Relaxed structures: Zn0.3125Cd0.6875Se/Cd0.3125Mg0.6875S0.3125Se0.6875 on Zn0.25Cd0.75Se(001)

Each layer is strained to the substrate's lattice, and an alloy is one quasirandom cell.

Bulk Cd0.3125Mg0.6875S0.3125Se0.6875, strained in its (001) plane (5 Cd, 11 Mg, 5 S and 11 Se atoms), relaxed in r2SCAN+rVV10:
32
Lattice="8.4825 0 0 0 8.4825 0 0 0 11.5089" pbc="T T T"
Mg 0.006 4.244 0.61
Cd 8.445 8.45 0.638
Mg 4.238 4.303 0.659
Mg 4.3 8.387 0.678
Se 6.377 4.306 2.043
Se 2.108 4.263 2.084
S 6.322 8.418 2.082
Se 2.165 8.48 2.138
Cd 6.346 2.08 3.492
Mg 6.363 6.418 3.51
Mg 2.113 2.153 3.557
Mg 2.117 6.355 3.569
Se 0.018 2.189 5.038
Se 4.204 2.19 5.047
Se 4.259 6.3 4.985
Se 8.463 6.299 4.976
Cd 0.019 8.46 6.481
Cd 4.223 8.468 6.498
Mg 4.303 4.267 6.567
Mg 8.424 4.273 6.562
S 6.366 4.324 7.925
Se 2.12 4.26 7.967
Se 6.37 8.423 8.029
Se 2.112 8.461 8.086
Mg 2.064 2.147 9.432
Cd 6.398 2.209 9.372
Mg 6.362 6.28 9.436
Mg 2.137 6.33 9.5
S 8.473 6.29 10.739
S 0.032 2.168 10.807
S 4.266 6.343 10.785
Se 4.206 2.111 10.851

A superlattice of the two layers (22 Cd, 17 Mg, 6 S, 42 Se and 9 Zn atoms), relaxed in r2SCAN:
96
Lattice="8.4825 0 0 0 8.4825 0 0 0 35.0599" pbc="T T T"
Zn 4.269 0.022 0.667
Zn 8.453 0.022 0.681
Cd 4.289 4.242 0.65
Zn 8.442 4.222 0.664
Se 2.123 -0.001 1.938
Se 2.014 4.25 2.004
Se 6.358 0.102 2.056
Se 6.471 4.143 2.144
Cd 2.11 2.104 3.531
Zn 6.38 2.099 3.533
Cd 2.1 6.387 3.54
Cd 6.375 6.39 3.579
Se 4.349 2.123 4.961
Se 8.378 2.107 4.986
Se 0.019 6.357 5.148
Se 4.215 6.358 5.116
Cd 0.014 0.047 6.63
Cd 4.217 0.053 6.622
Cd 0.016 4.176 6.641
Cd 4.221 4.186 6.634
Se 6.362 0.001 8.155
Se 2.107 0.119 8.241
Se 6.36 4.239 8.184
Se 2.119 4.114 8.272
Zn 2.096 2.099 9.716
Cd 6.395 2.106 9.731
Cd 2.089 6.372 9.71
Cd 6.397 6.376 9.726
Se 4.133 2.016 11.107
Se 0.115 2.125 11.211
Se 4.248 6.472 11.245
Se 8.478 6.352 11.353
Zn 0.009 0.043 12.589
Zn 4.24 0.05 12.579
Zn 0.016 4.192 12.62
Cd 4.245 4.198 12.6
Se 2.127 0.018 13.888
Se 6.364 0.137 13.92
Se 6.474 4.112 14.034
Se 2.022 4.228 14.019
Cd 6.376 6.401 15.402
Cd 2.126 2.074 15.541
Zn 6.382 2.09 15.459
Cd 2.119 6.412 15.492
Se 4.389 2.089 16.94
Se 8.357 2.118 16.947
Se 8.463 6.346 17.025
Se 4.272 6.392 17.02
Mg 4.266 4.223 18.383
Mg 8.463 4.215 18.425
Mg 4.331 0.016 18.487
Cd 8.425 0.012 18.552
Se 2.135 4.209 19.836
Se 6.352 4.297 19.863
Se 2.201 0.021 19.962
S 6.291 8.441 19.968
Mg 2.137 6.319 21.331
Mg 6.343 6.407 21.337
Cd 6.343 2.106 21.363
Mg 2.128 2.157 21.389
Se 4.24 6.288 22.808
Se 8.481 6.291 22.759
Se 0.037 2.191 22.874
Se 4.193 2.193 22.904
Cd 0.022 8.443 24.299
Cd 4.215 8.453 24.334
Mg 4.293 4.272 24.402
Mg 8.425 4.285 24.374
S 6.365 4.329 25.74
Se 2.112 4.263 25.792
Se 6.372 8.414 25.864
Se 2.104 8.461 25.929
Cd 6.392 2.217 27.201
Mg 2.065 2.158 27.264
Mg 2.128 6.321 27.328
Mg 6.351 6.264 27.272
S 0.035 2.2 28.638
S 4.254 6.337 28.617
S 8.467 6.265 28.555
Se 4.2 2.139 28.7
Cd 8.446 8.448 29.919
Mg 0.016 4.26 29.979
Mg 4.221 4.328 30.042
Mg 4.294 8.39 30.003
Se 6.379 4.324 31.415
Se 2.142 8.444 31.438
S 6.337 8.402 31.365
Se 2.099 4.282 31.496
Cd 6.38 2.051 32.79
Mg 2.092 2.099 32.859
Mg 6.394 6.454 32.856
Mg 2.079 6.39 32.975
Se 4.207 2.009 34.29
Se 4.279 6.492 34.305
Se 0.019 2.111 34.385
Se 8.43 6.376 34.426
